Relaxed structures from a DFT study of an adlayer of atomic H on Al/Ru-terminated RuAl(110)

They can include metastable forms and reference structures, such as a clean host or a free molecule. Learned potentials proposed many of the starting structures, and made any amorphous part.

A slab (Al32H10Ru32), relaxed in rev-vdW-DF2 with the first 32 atoms held:
74
Lattice="10.3674 0 0 -3.4558 9.7744 0 0 0 20" pbc="T T F"
Ru 0.864 1.222 6
Al 3.456 1.222 6
Ru 6.048 1.222 6
Al 8.639 1.222 6
Al 0 3.665 6
Ru 2.592 3.665 6
Al 5.184 3.665 6
Ru 7.776 3.665 6
Ru -0.864 6.109 6
Al 1.728 6.109 6
Ru 4.32 6.109 6
Al 6.912 6.109 6
Al -1.728 8.553 6
Ru 0.864 8.553 6
Al 3.456 8.553 6
Ru 6.048 8.553 6
Al 0 0 8.116
Ru 2.592 0 8.116
Al 5.184 0 8.116
Ru 7.776 0 8.116
Ru -0.864 2.444 8.116
Al 1.728 2.444 8.116
Ru 4.32 2.444 8.116
Al 6.912 2.444 8.116
Al -1.728 4.887 8.116
Ru 0.864 4.887 8.116
Al 3.456 4.887 8.116
Ru 6.048 4.887 8.116
Ru -2.592 7.331 8.116
Al 0 7.331 8.116
Ru 2.592 7.331 8.116
Al 5.184 7.331 8.116
Ru 0.87 1.217 10.212
Al 3.468 1.207 10.231
Ru 6.054 1.223 10.201
Al 8.65 1.226 10.218
Al -0.001 3.654 10.218
Ru 2.59 3.655 10.199
Al 5.178 3.665 10.221
Ru 7.764 3.673 10.199
Ru -0.864 6.103 10.201
Al 1.729 6.096 10.23
Ru 4.312 6.114 10.193
Al 6.91 6.115 10.221
Al -1.709 8.546 10.231
Ru 0.876 8.544 10.214
Al 3.468 8.555 10.229
Ru 6.056 8.558 10.2
Al 1.742 2.415 12.281
Al 6.92 2.453 12.286
Al 3.446 4.868 12.288
Al 8.633 4.876 12.286
Al 0.02 7.304 12.278
Al 5.199 7.346 12.288
Al -3.424 9.771 12.281
Al 1.76 9.765 12.278
Ru 2.578 0.009 12.444
Ru 7.791 0.003 12.387
Ru 4.337 2.451 12.386
Ru 9.454 2.478 12.424
Ru 0.866 4.872 12.387
Ru 6.002 4.919 12.368
Ru 2.605 7.322 12.395
Ru 7.775 7.312 12.386
H 3.848 0.948 13.354
H 9.105 0.98 13.366
H 0.383 3.306 13.366
H 5.575 3.445 13.351
H 7.25 5.813 13.35
H 1.979 5.905 13.365
H -1.339 8.274 13.354
H 3.735 8.383 13.365
H 1.641 0.672 13.642
H 8.521 3.139 13.627

A slab (Al32H12Ru32), relaxed in rev-vdW-DF2 with the first 32 atoms held:
76
Lattice="10.3674 0 0 -3.4558 9.7744 0 0 0 20" pbc="T T F"
Ru 0.864 1.222 6
Al 3.456 1.222 6
Ru 6.048 1.222 6
Al 8.639 1.222 6
Al 0 3.665 6
Ru 2.592 3.665 6
Al 5.184 3.665 6
Ru 7.776 3.665 6
Ru -0.864 6.109 6
Al 1.728 6.109 6
Ru 4.32 6.109 6
Al 6.912 6.109 6
Al -1.728 8.553 6
Ru 0.864 8.553 6
Al 3.456 8.553 6
Ru 6.048 8.553 6
Al 0 0 8.116
Ru 2.592 0 8.116
Al 5.184 0 8.116
Ru 7.776 0 8.116
Ru -0.864 2.444 8.116
Al 1.728 2.444 8.116
Ru 4.32 2.444 8.116
Al 6.912 2.444 8.116
Al -1.728 4.887 8.116
Ru 0.864 4.887 8.116
Al 3.456 4.887 8.116
Ru 6.048 4.887 8.116
Ru -2.592 7.331 8.116
Al 0 7.331 8.116
Ru 2.592 7.331 8.116
Al 5.184 7.331 8.116
Ru 0.876 1.218 10.214
Al 3.468 1.227 10.223
Ru 6.055 1.224 10.21
Al 8.663 1.206 10.24
Al 0.003 3.656 10.226
Ru 2.585 3.676 10.196
Al 5.193 3.659 10.227
Ru 7.776 3.659 10.21
Ru -0.873 6.108 10.193
Al 1.719 6.115 10.221
Ru 4.308 6.113 10.196
Al 6.911 6.096 10.223
Al -1.72 8.547 10.238
Ru 6.055 8.543 10.214
Ru 0.862 8.562 10.193
Al 3.466 8.553 10.226
Al 5.207 0.011 12.28
Al 1.744 2.45 12.276
Al 6.928 2.432 12.27
Al 3.455 4.888 12.286
Al 8.637 4.862 12.28
Al -0.009 7.337 12.283
Al 5.184 7.314 12.276
Al -3.435 9.76 12.266
Ru -0.866 2.474 12.431
Ru 4.265 2.466 12.411
Ru 0.841 4.925 12.367
Ru 6.008 4.932 12.411
Ru -2.584 7.318 12.393
Ru 2.549 7.34 12.367
Ru -0.849 9.772 12.393
Ru 4.291 9.766 12.431
H 9.041 0.939 13.345
H 0.426 3.41 13.343
H 5.625 3.354 13.334
H 2.11 5.839 13.335
H 3.839 8.237 13.343
H 3.898 0.987 13.364
H 7.281 5.771 13.364
H -1.451 8.357 13.352
H 6.795 0.673 13.612
H 3.349 3.139 13.621
H 8.542 3.145 13.612
H 5.068 5.57 13.621

A slab (Al32H12Ru32), relaxed in rev-vdW-DF2 with the first 32 atoms held:
76
Lattice="10.3674 0 0 -3.4558 9.7744 0 0 0 20" pbc="T T F"
Ru 0.864 1.222 6
Al 3.456 1.222 6
Ru 6.048 1.222 6
Al 8.639 1.222 6
Al 0 3.665 6
Ru 2.592 3.665 6
Al 5.184 3.665 6
Ru 7.776 3.665 6
Ru -0.864 6.109 6
Al 1.728 6.109 6
Ru 4.32 6.109 6
Al 6.912 6.109 6
Al -1.728 8.553 6
Ru 0.864 8.553 6
Al 3.456 8.553 6
Ru 6.048 8.553 6
Al 0 0 8.116
Ru 2.592 0 8.116
Al 5.184 0 8.116
Ru 7.776 0 8.116
Ru -0.864 2.444 8.116
Al 1.728 2.444 8.116
Ru 4.32 2.444 8.116
Al 6.912 2.444 8.116
Al -1.728 4.887 8.116
Ru 0.864 4.887 8.116
Al 3.456 4.887 8.116
Ru 6.048 4.887 8.116
Ru -2.592 7.331 8.116
Al 0 7.331 8.116
Ru 2.592 7.331 8.116
Al 5.184 7.331 8.116
Ru 0.883 1.208 10.216
Al 3.472 1.232 10.234
Ru 6.054 1.224 10.203
Al 8.662 1.215 10.236
Al -0.005 3.643 10.222
Ru 2.574 3.677 10.196
Al 5.176 3.655 10.22
Ru 7.765 3.666 10.199
Ru -0.856 6.098 10.206
Al 1.737 6.123 10.231
Ru 4.326 6.106 10.199
Al 6.927 6.111 10.232
Al -1.721 8.53 10.238
Al 3.462 8.545 10.226
Ru 0.86 8.562 10.199
Ru 6.049 8.553 10.21
Al 5.197 0.012 12.278
Al 1.749 2.434 12.279
Al 6.93 2.432 12.28
Al 3.437 4.889 12.287
Al 8.625 4.867 12.277
Al 0.021 7.325 12.277
Al 5.21 7.329 12.282
Al -3.447 9.757 12.269
Ru 7.72 0.011 12.405
Ru -0.865 2.477 12.438
Ru 4.276 2.5 12.431
Ru 0.832 4.904 12.363
Ru 6.016 4.887 12.351
Ru 2.601 7.327 12.4
Ru -0.84 9.763 12.38
Ru 7.759 7.345 12.454
H 9.049 0.91 13.337
H 3.89 0.999 13.349
H 5.609 3.344 13.348
H 2.056 5.847 13.335
H 7.285 5.807 13.335
H 0.42 3.377 13.358
H -1.363 8.273 13.364
H 3.89 8.29 13.361
H 6.771 0.7 13.589
H 8.569 3.116 13.647
H 3.384 3.143 13.669
H 6.838 7.978 13.675

A slab (Al32H12Ru32), relaxed in rev-vdW-DF2 with the first 32 atoms held:
76
Lattice="10.3674 0 0 -3.4558 9.7744 0 0 0 20" pbc="T T F"
Ru 0.864 1.222 6
Al 3.456 1.222 6
Ru 6.048 1.222 6
Al 8.639 1.222 6
Al 0 3.665 6
Ru 2.592 3.665 6
Al 5.184 3.665 6
Ru 7.776 3.665 6
Ru -0.864 6.109 6
Al 1.728 6.109 6
Ru 4.32 6.109 6
Al 6.912 6.109 6
Al -1.728 8.553 6
Ru 0.864 8.553 6
Al 3.456 8.553 6
Ru 6.048 8.553 6
Al 0 0 8.116
Ru 2.592 0 8.116
Al 5.184 0 8.116
Ru 7.776 0 8.116
Ru -0.864 2.444 8.116
Al 1.728 2.444 8.116
Ru 4.32 2.444 8.116
Al 6.912 2.444 8.116
Al -1.728 4.887 8.116
Ru 0.864 4.887 8.116
Al 3.456 4.887 8.116
Ru 6.048 4.887 8.116
Ru -2.592 7.331 8.116
Al 0 7.331 8.116
Ru 2.592 7.331 8.116
Al 5.184 7.331 8.116
Ru 0.872 1.222 10.209
Al 3.474 1.213 10.237
Ru 6.056 1.222 10.209
Al 8.658 1.213 10.237
Al -0.005 3.66 10.212
Ru 2.579 3.666 10.196
Al 5.179 3.66 10.212
Ru 7.763 3.666 10.196
Ru -0.872 6.11 10.195
Al 1.724 6.107 10.232
Ru 4.311 6.11 10.195
Al 6.907 6.107 10.232
Al -1.708 8.55 10.231
Ru 0.877 8.552 10.214
Al 3.475 8.55 10.231
Ru 6.061 8.552 10.214
Al 0.019 0.011 12.268
Al 5.203 0.011 12.268
Al 1.751 2.421 12.282
Al 6.935 2.421 12.282
Al 3.419 4.883 12.283
Al 8.603 4.883 12.283
Al 0.028 7.315 12.278
Al 5.212 7.316 12.278
Ru -0.883 2.513 12.41
Ru 4.301 2.513 12.41
Ru 0.816 4.892 12.367
Ru 6 4.892 12.367
Ru -2.577 7.322 12.394
Ru 2.607 7.322 12.394
Ru -0.889 9.767 12.435
Ru 4.295 9.768 12.435
H 3.903 0.974 13.332
H 9.087 0.974 13.332
H 2.032 5.836 13.326
H 7.216 5.836 13.326
H 0.441 3.335 13.36
H 5.625 3.335 13.36
H -1.334 8.294 13.37
H 3.85 8.294 13.37
H 1.647 0.678 13.634
H 6.83 0.679 13.634
H 3.367 3.161 13.62
H 8.55 3.161 13.62

A slab (Al32H12Ru32), relaxed in rev-vdW-DF2 with the first 32 atoms held:
76
Lattice="10.3674 0 0 -3.4558 9.7744 0 0 0 20" pbc="T T F"
Ru 0.864 1.222 6
Al 3.456 1.222 6
Ru 6.048 1.222 6
Al 8.639 1.222 6
Al 0 3.665 6
Ru 2.592 3.665 6
Al 5.184 3.665 6
Ru 7.776 3.665 6
Ru -0.864 6.109 6
Al 1.728 6.109 6
Ru 4.32 6.109 6
Al 6.912 6.109 6
Al -1.728 8.553 6
Ru 0.864 8.553 6
Al 3.456 8.553 6
Ru 6.048 8.553 6
Al 0 0 8.116
Ru 2.592 0 8.116
Al 5.184 0 8.116
Ru 7.776 0 8.116
Ru -0.864 2.444 8.116
Al 1.728 2.444 8.116
Ru 4.32 2.444 8.116
Al 6.912 2.444 8.116
Al -1.728 4.887 8.116
Ru 0.864 4.887 8.116
Al 3.456 4.887 8.116
Ru 6.048 4.887 8.116
Ru -2.592 7.331 8.116
Al 0 7.331 8.116
Ru 2.592 7.331 8.116
Al 5.184 7.331 8.116
Ru 0.866 1.216 10.214
Al 3.463 1.213 10.236
Ru 6.046 1.231 10.192
Al 8.648 1.222 10.221
Al 0.008 3.65 10.229
Ru 2.594 3.662 10.202
Al 5.185 3.672 10.224
Ru 7.772 3.67 10.203
Ru -0.861 6.098 10.21
Al 1.729 6.101 10.23
Ru 4.307 6.123 10.198
Al 6.917 6.103 10.227
Al -1.713 8.54 10.237
Ru 0.865 8.549 10.203
Al 3.458 8.562 10.221
Ru 6.047 8.555 10.204
Al 5.192 0.014 12.271
Al 1.74 2.423 12.284
Al 6.921 2.457 12.273
Al 3.456 4.896 12.289
Al 8.639 4.871 12.266
Al 0.001 7.31 12.266
Al 5.185 7.335 12.293
Al -3.438 9.763 12.286
Ru 2.58 0.023 12.435
Ru 7.753 0.008 12.369
Ru 4.33 2.452 12.381
Ru 9.454 2.469 12.423
Ru 0.884 4.878 12.391
Ru 5.979 4.916 12.409
Ru 7.744 7.34 12.417
Ru 2.562 7.365 12.374
H 9.07 0.925 13.343
H 3.817 0.982 13.348
H 7.302 5.767 13.348
H 2.089 5.889 13.343
H 3.837 8.294 13.341
H 0.38 3.34 13.353
H 5.624 3.431 13.357
H -1.359 8.262 13.35
H 1.623 0.688 13.624
H 8.506 3.135 13.616
H 5.053 5.58 13.62
H 6.792 8.004 13.606

A slab (Al32H14Ru32), relaxed in rev-vdW-DF2 with the first 32 atoms held:
78
Lattice="10.3674 0 0 -3.4558 9.7744 0 0 0 20" pbc="T T F"
Ru 0.864 1.222 6
Al 3.456 1.222 6
Ru 6.048 1.222 6
Al 8.639 1.222 6
Al 0 3.665 6
Ru 2.592 3.665 6
Al 5.184 3.665 6
Ru 7.776 3.665 6
Ru -0.864 6.109 6
Al 1.728 6.109 6
Ru 4.32 6.109 6
Al 6.912 6.109 6
Al -1.728 8.553 6
Ru 0.864 8.553 6
Al 3.456 8.553 6
Ru 6.048 8.553 6
Al 0 0 8.116
Ru 2.592 0 8.116
Al 5.184 0 8.116
Ru 7.776 0 8.116
Ru -0.864 2.444 8.116
Al 1.728 2.444 8.116
Ru 4.32 2.444 8.116
Al 6.912 2.444 8.116
Al -1.728 4.887 8.116
Ru 0.864 4.887 8.116
Al 3.456 4.887 8.116
Ru 6.048 4.887 8.116
Ru -2.592 7.331 8.116
Al 0 7.331 8.116
Ru 2.592 7.331 8.116
Al 5.184 7.331 8.116
Ru 0.865 1.22 10.213
Al 3.463 1.218 10.233
Ru 6.045 1.23 10.201
Al 8.653 1.212 10.236
Al -0.001 3.655 10.222
Ru 2.578 3.674 10.198
Al 5.184 3.665 10.221
Ru 7.767 3.665 10.201
Ru -0.866 6.104 10.205
Al 1.725 6.111 10.23
Ru 4.308 6.119 10.198
Al 6.918 6.103 10.233
Al -1.712 8.542 10.238
Ru 0.868 8.556 10.205
Al 3.465 8.557 10.222
Ru 6.049 8.553 10.213
Al 5.183 0.028 12.263
Al 1.735 2.433 12.286
Al 6.916 2.441 12.268
Al 3.438 4.9 12.292
Al 8.613 4.878 12.264
Al -0.001 7.332 12.262
Al 5.196 7.328 12.286
Al -3.452 9.772 12.275
Ru 2.569 0.017 12.422
Ru 7.714 0.009 12.412
Ru 4.271 2.498 12.396
Ru 9.475 2.498 12.412
Ru 0.836 4.906 12.374
Ru 5.98 4.915 12.396
Ru 7.752 7.346 12.422
Ru 2.565 7.351 12.374
H 9.055 0.927 13.326
H 3.874 0.987 13.339
H 0.411 3.366 13.349
H 5.614 3.361 13.344
H 7.272 5.793 13.339
H 2.082 5.858 13.327
H -1.355 8.289 13.359
H 3.875 8.264 13.35
H 1.597 0.71 13.587
H 6.773 0.691 13.602
H 3.324 3.17 13.591
H 8.516 3.16 13.6
H 5.031 5.583 13.591
H 6.774 8.032 13.587

A slab (Al32H14Ru32), relaxed in rev-vdW-DF2 with the first 32 atoms held:
78
Lattice="10.3674 0 0 -3.4558 9.7744 0 0 0 20" pbc="T T F"
Ru 0.864 1.222 6
Al 3.456 1.222 6
Ru 6.048 1.222 6
Al 8.639 1.222 6
Al 0 3.665 6
Ru 2.592 3.665 6
Al 5.184 3.665 6
Ru 7.776 3.665 6
Ru -0.864 6.109 6
Al 1.728 6.109 6
Ru 4.32 6.109 6
Al 6.912 6.109 6
Al -1.728 8.553 6
Ru 0.864 8.553 6
Al 3.456 8.553 6
Ru 6.048 8.553 6
Al 0 0 8.116
Ru 2.592 0 8.116
Al 5.184 0 8.116
Ru 7.776 0 8.116
Ru -0.864 2.444 8.116
Al 1.728 2.444 8.116
Ru 4.32 2.444 8.116
Al 6.912 2.444 8.116
Al -1.728 4.887 8.116
Ru 0.864 4.887 8.116
Al 3.456 4.887 8.116
Ru 6.048 4.887 8.116
Ru -2.592 7.331 8.116
Al 0 7.331 8.116
Ru 2.592 7.331 8.116
Al 5.184 7.331 8.116
Ru 0.862 1.225 10.204
Al 3.466 1.216 10.229
Ru 6.052 1.219 10.208
Al 8.655 1.21 10.237
Al 0 3.66 10.225
Ru 2.585 3.671 10.195
Al 5.192 3.658 10.23
Ru 7.769 3.663 10.204
Ru -0.866 6.11 10.193
Al 1.733 6.11 10.225
Ru 4.316 6.109 10.204
Al 6.917 6.097 10.233
Al 3.472 8.542 10.237
Ru 6.059 8.545 10.215
Al -1.714 8.551 10.232
Ru 0.864 8.559 10.204
Al 0.007 0.006 12.268
Al 5.192 0 12.27
Al 1.73 2.444 12.277
Al 6.914 2.436 12.27
Al 3.456 4.885 12.277
Al 8.632 4.882 12.274
Al 0.002 7.34 12.273
Al 5.18 7.322 12.268
Ru 2.534 0.029 12.412
Ru 7.76 0.011 12.423
Ru 4.276 2.475 12.399
Ru 9.466 2.5 12.412
Ru 0.845 4.901 12.365
Ru 6.001 4.932 12.412
Ru -2.574 7.318 12.388
Ru 2.526 7.348 12.412
H 3.883 0.928 13.338
H 9.059 0.963 13.346
H 0.417 3.373 13.337
H 5.603 3.361 13.339
H 2.142 5.814 13.337
H 7.286 5.805 13.346
H 3.84 8.244 13.346
H -1.317 8.301 13.346
H 1.584 0.703 13.605
H 6.789 0.699 13.585
H 3.334 3.143 13.595
H 8.515 3.182 13.6
H 5.048 5.602 13.605
H 1.567 8.017 13.6

A slab (Al32H14Ru32), relaxed in rev-vdW-DF2 with the first 32 atoms held:
78
Lattice="10.3674 0 0 -3.4558 9.7744 0 0 0 20" pbc="T T F"
Ru 0.864 1.222 6
Al 3.456 1.222 6
Ru 6.048 1.222 6
Al 8.639 1.222 6
Al 0 3.665 6
Ru 2.592 3.665 6
Al 5.184 3.665 6
Ru 7.776 3.665 6
Ru -0.864 6.109 6
Al 1.728 6.109 6
Ru 4.32 6.109 6
Al 6.912 6.109 6
Al -1.728 8.553 6
Ru 0.864 8.553 6
Al 3.456 8.553 6
Ru 6.048 8.553 6
Al 0 0 8.116
Ru 2.592 0 8.116
Al 5.184 0 8.116
Ru 7.776 0 8.116
Ru -0.864 2.444 8.116
Al 1.728 2.444 8.116
Ru 4.32 2.444 8.116
Al 6.912 2.444 8.116
Al -1.728 4.887 8.116
Ru 0.864 4.887 8.116
Al 3.456 4.887 8.116
Ru 6.048 4.887 8.116
Ru -2.592 7.331 8.116
Al 0 7.331 8.116
Ru 2.592 7.331 8.116
Al 5.184 7.331 8.116
Ru 0.868 1.218 10.213
Al 3.467 1.215 10.234
Ru 6.048 1.228 10.201
Al 8.656 1.21 10.237
Al 0.002 3.653 10.223
Ru 2.581 3.671 10.197
Al 5.187 3.663 10.222
Ru 7.77 3.663 10.201
Ru -0.863 6.102 10.205
Al 1.729 6.109 10.23
Ru 4.311 6.117 10.197
Al 6.921 6.101 10.234
Al -1.709 8.539 10.239
Ru 0.871 8.554 10.205
Al 3.468 8.555 10.223
Ru 6.052 8.55 10.213
Al 5.187 0.025 12.264
Al 1.739 2.429 12.286
Al 6.919 2.438 12.267
Al 3.443 4.896 12.292
Al 8.617 4.875 12.264
Al 0.004 7.328 12.263
Al 5.201 7.325 12.286
Al -3.448 9.769 12.275
Ru 2.574 0.014 12.424
Ru 7.718 0.006 12.413
Ru 4.275 2.495 12.396
Ru 9.479 2.496 12.413
Ru 0.841 4.902 12.374
Ru 5.985 4.912 12.396
Ru 2.57 7.347 12.374
Ru 7.756 7.343 12.424
H 9.06 0.924 13.328
H 3.877 0.985 13.341
H 0.418 3.361 13.349
H 5.618 3.358 13.343
H 7.276 5.79 13.341
H 2.09 5.853 13.327
H 3.882 8.259 13.349
H -1.35 8.285 13.36
H 1.607 0.705 13.593
H 6.78 0.684 13.608
H 3.331 3.166 13.593
H 8.526 3.154 13.608
H 5.037 5.578 13.593
H 6.782 8.024 13.593

A slab (Al32H14Ru32), relaxed in rev-vdW-DF2 with the first 32 atoms held:
78
Lattice="10.3674 0 0 -3.4558 9.7744 0 0 0 20" pbc="T T F"
Ru 0.864 1.222 6
Al 3.456 1.222 6
Ru 6.048 1.222 6
Al 8.639 1.222 6
Al 0 3.665 6
Ru 2.592 3.665 6
Al 5.184 3.665 6
Ru 7.776 3.665 6
Ru -0.864 6.109 6
Al 1.728 6.109 6
Ru 4.32 6.109 6
Al 6.912 6.109 6
Al -1.728 8.553 6
Ru 0.864 8.553 6
Al 3.456 8.553 6
Ru 6.048 8.553 6
Al 0 0 8.116
Ru 2.592 0 8.116
Al 5.184 0 8.116
Ru 7.776 0 8.116
Ru -0.864 2.444 8.116
Al 1.728 2.444 8.116
Ru 4.32 2.444 8.116
Al 6.912 2.444 8.116
Al -1.728 4.887 8.116
Ru 0.864 4.887 8.116
Al 3.456 4.887 8.116
Ru 6.048 4.887 8.116
Ru -2.592 7.331 8.116
Al 0 7.331 8.116
Ru 2.592 7.331 8.116
Al 5.184 7.331 8.116
Ru 0.877 1.216 10.199
Al 3.466 1.232 10.22
Ru 6.056 1.234 10.209
Al 8.656 1.21 10.227
Al -0.001 3.662 10.233
Ru 2.583 3.673 10.21
Al 5.17 3.675 10.244
Ru 7.767 3.654 10.209
Ru -0.879 6.106 10.204
Al 1.72 6.115 10.235
Ru 4.31 6.115 10.21
Al 6.906 6.096 10.22
Al -1.718 8.545 10.23
Ru 6.057 8.542 10.199
Ru 0.862 8.568 10.204
Al 3.459 8.555 10.233
Al 1.707 2.471 12.239
Al 3.433 4.903 12.231
Al 5.151 7.341 12.239
Al -3.447 9.768 12.235
Al 5.213 0.034 12.327
Al 8.617 4.848 12.327
Al -0.022 7.346 12.292
Ru 2.589 0.01 12.374
Ru 7.774 0.016 12.406
Ru 4.307 2.405 12.422
Ru 9.487 2.44 12.406
Al 6.901 2.451 12.37
Ru 0.802 4.93 12.416
Ru 6.08 4.912 12.422
Ru 7.765 7.33 12.374
Ru 2.531 7.375 12.416
H 9.085 0.907 13.34
H 0.394 3.375 13.342
H 4.723 3.992 13.307
H 3.861 8.277 13.342
H -2.098 8.814 13.318
H 3.013 1.565 13.354
H 2.126 5.828 13.35
H 6.441 6.413 13.354
H -0.164 5.6 13.608
H 1.577 8.063 13.608
H 6.943 0.639 13.675
H 5.141 1.875 13.73
H 8.623 3.015 13.675
H 6.858 4.303 13.73

A slab (Al32H16Ru32), relaxed in rev-vdW-DF2 with the first 32 atoms held:
80
Lattice="10.3674 0 0 -3.4558 9.7744 0 0 0 20" pbc="T T F"
Ru 0.864 1.222 6
Al 3.456 1.222 6
Ru 6.048 1.222 6
Al 8.639 1.222 6
Al 0 3.665 6
Ru 2.592 3.665 6
Al 5.184 3.665 6
Ru 7.776 3.665 6
Ru -0.864 6.109 6
Al 1.728 6.109 6
Ru 4.32 6.109 6
Al 6.912 6.109 6
Al -1.728 8.553 6
Ru 0.864 8.553 6
Al 3.456 8.553 6
Ru 6.048 8.553 6
Al 0 0 8.116
Ru 2.592 0 8.116
Al 5.184 0 8.116
Ru 7.776 0 8.116
Ru -0.864 2.444 8.116
Al 1.728 2.444 8.116
Ru 4.32 2.444 8.116
Al 6.912 2.444 8.116
Al -1.728 4.887 8.116
Ru 0.864 4.887 8.116
Al 3.456 4.887 8.116
Ru 6.048 4.887 8.116
Ru -2.592 7.331 8.116
Al 0 7.331 8.116
Ru 2.592 7.331 8.116
Al 5.184 7.331 8.116
Ru 0.859 1.225 10.205
Al 3.465 1.215 10.231
Ru 6.043 1.225 10.205
Al 8.649 1.215 10.231
Al 0.009 3.659 10.231
Ru 2.587 3.669 10.205
Al 5.193 3.659 10.231
Ru 7.771 3.669 10.205
Ru -0.869 6.112 10.205
Al 1.737 6.103 10.231
Ru 4.315 6.112 10.205
Al 6.921 6.103 10.231
Al -1.719 8.546 10.231
Al 3.465 8.546 10.231
Ru 0.859 8.556 10.205
Ru 6.043 8.556 10.205
Al 5.177 0.004 12.274
Al 10.361 0.004 12.275
Al 1.721 2.448 12.274
Al 6.905 2.448 12.274
Al 3.449 4.892 12.274
Al 8.633 4.892 12.274
Al -0.006 7.336 12.274
Al 5.178 7.335 12.274
Ru 2.543 0.035 12.401
Ru 7.727 0.035 12.402
Ru 4.271 2.478 12.402
Ru 9.454 2.478 12.402
Ru 0.815 4.922 12.402
Ru 5.998 4.922 12.402
Ru 2.543 7.366 12.402
Ru 7.727 7.365 12.402
H 3.859 0.937 13.338
H 9.042 0.937 13.338
H 0.403 3.381 13.338
H 5.585 3.381 13.337
H 2.13 5.824 13.338
H 7.314 5.825 13.337
H -1.324 8.267 13.339
H 3.859 8.268 13.338
H 1.578 0.718 13.578
H 6.764 0.715 13.581
H 3.308 3.158 13.581
H 8.49 3.16 13.58
H -0.149 5.603 13.58
H 5.035 5.602 13.581
H 1.579 8.047 13.58
H 6.764 8.047 13.581

A slab (Al32H16Ru32), relaxed in rev-vdW-DF2 with the first 32 atoms held:
80
Lattice="10.3674 0 0 -3.4558 9.7744 0 0 0 20" pbc="T T F"
Ru 0.864 1.222 6
Al 3.456 1.222 6
Ru 6.048 1.222 6
Al 8.639 1.222 6
Al 0 3.665 6
Ru 2.592 3.665 6
Al 5.184 3.665 6
Ru 7.776 3.665 6
Ru -0.864 6.109 6
Al 1.728 6.109 6
Ru 4.32 6.109 6
Al 6.912 6.109 6
Al -1.728 8.553 6
Ru 0.864 8.553 6
Al 3.456 8.553 6
Ru 6.048 8.553 6
Al 0 0 8.116
Ru 2.592 0 8.116
Al 5.184 0 8.116
Ru 7.776 0 8.116
Ru -0.864 2.444 8.116
Al 1.728 2.444 8.116
Ru 4.32 2.444 8.116
Al 6.912 2.444 8.116
Al -1.728 4.887 8.116
Ru 0.864 4.887 8.116
Al 3.456 4.887 8.116
Ru 6.048 4.887 8.116
Ru -2.592 7.331 8.116
Al 0 7.331 8.116
Ru 2.592 7.331 8.116
Al 5.184 7.331 8.116
Ru 0.863 1.222 10.197
Al 3.454 1.223 10.232
Ru 6.047 1.222 10.217
Al 8.64 1.221 10.233
Al 0 3.665 10.233
Ru 2.591 3.666 10.197
Al 5.182 3.666 10.233
Ru 7.775 3.666 10.217
Ru -0.865 6.109 10.217
Al 1.728 6.108 10.233
Ru 4.319 6.109 10.197
Al 6.91 6.11 10.233
Al -1.73 8.554 10.232
Ru 0.863 8.553 10.217
Al 3.456 8.552 10.233
Ru 6.047 8.553 10.197
Al 10.366 0 12.216
Al 1.726 2.444 12.216
Al 3.454 4.888 12.216
Al 5.182 7.331 12.216
Al 5.182 0 12.382
Ru 7.754 0.015 12.405
Ru 4.338 2.43 12.404
Al 6.91 2.444 12.382
Ru 9.482 2.458 12.404
Ru 0.842 4.902 12.405
Ru 6.066 4.873 12.404
Al 8.637 4.887 12.382
Ru -2.573 7.317 12.404
Al -0.001 7.332 12.382
Ru 2.57 7.345 12.404
Ru -0.846 9.761 12.404
H 9.075 0.913 13.324
H 3.017 1.53 13.324
H 0.435 3.356 13.324
H 4.745 3.974 13.324
H 2.163 5.8 13.324
H 6.473 6.418 13.324
H 3.891 8.244 13.324
H -2.166 8.861 13.324
H 6.951 0.583 13.714
H 5.143 1.862 13.713
H 8.679 3.026 13.714
H 6.871 4.305 13.712
H 0.04 5.47 13.715
H -1.769 6.749 13.713
H 1.767 7.914 13.713
H -0.041 9.192 13.712

A slab (Al32H16Ru32), relaxed in rev-vdW-DF2 with the first 32 atoms held:
80
Lattice="10.3674 0 0 -3.4558 9.7744 0 0 0 20" pbc="T T F"
Ru 0.864 1.222 6
Al 3.456 1.222 6
Ru 6.048 1.222 6
Al 8.639 1.222 6
Al 0 3.665 6
Ru 2.592 3.665 6
Al 5.184 3.665 6
Ru 7.776 3.665 6
Ru -0.864 6.109 6
Al 1.728 6.109 6
Ru 4.32 6.109 6
Al 6.912 6.109 6
Al -1.728 8.553 6
Ru 0.864 8.553 6
Al 3.456 8.553 6
Ru 6.048 8.553 6
Al 0 0 8.116
Ru 2.592 0 8.116
Al 5.184 0 8.116
Ru 7.776 0 8.116
Ru -0.864 2.444 8.116
Al 1.728 2.444 8.116
Ru 4.32 2.444 8.116
Al 6.912 2.444 8.116
Al -1.728 4.887 8.116
Ru 0.864 4.887 8.116
Al 3.456 4.887 8.116
Ru 6.048 4.887 8.116
Ru -2.592 7.331 8.116
Al 0 7.331 8.116
Ru 2.592 7.331 8.116
Al 5.184 7.331 8.116
Ru 0.855 1.218 10.196
Al 3.454 1.209 10.227
Ru 6.033 1.234 10.191
Al 8.643 1.213 10.21
Al 0.014 3.657 10.233
Ru 2.605 3.668 10.218
Al 5.19 3.676 10.228
Ru 7.774 3.669 10.2
Ru -0.854 6.111 10.221
Ru 4.308 6.117 10.209
Al 6.92 6.096 10.235
Al -1.711 8.544 10.238
Ru 0.858 8.54 10.215
Al 3.464 8.561 10.225
Ru 6.049 8.551 10.204
Al 1.735 6.098 10.266
Al 5.191 0.001 12.27
Al 1.698 2.418 12.259
Al 6.898 2.453 12.282
Al -1.713 4.878 12.265
Al 0.043 7.291 12.315
Al 5.187 7.336 12.277
Al -3.444 9.767 12.277
Ru 2.563 0.046 12.415
Ru 7.748 0.077 12.382
Ru 9.422 2.445 12.38
Ru 4.298 2.465 12.353
Ru 5.983 4.896 12.419
Al 3.424 4.961 12.367
Ru 2.585 7.373 12.425
Ru 7.739 7.357 12.396
Ru 0.875 4.859 12.457
H 3.869 0.934 13.325
H 0.279 3.382 13.328
H 5.584 3.39 13.344
H 7.329 5.787 13.32
H -1.292 8.252 13.33
H 3.825 8.357 13.309
H 9.078 0.903 13.363
H 1.631 0.707 13.627
H 6.816 0.741 13.589
H 8.461 3.115 13.566
H 6.79 8.018 13.594
H 5.137 5.524 13.685
H 0.054 5.588 13.692
H 1.634 7.938 13.655
H 1.826 4.676 13.781
H 3.018 6.558 13.764
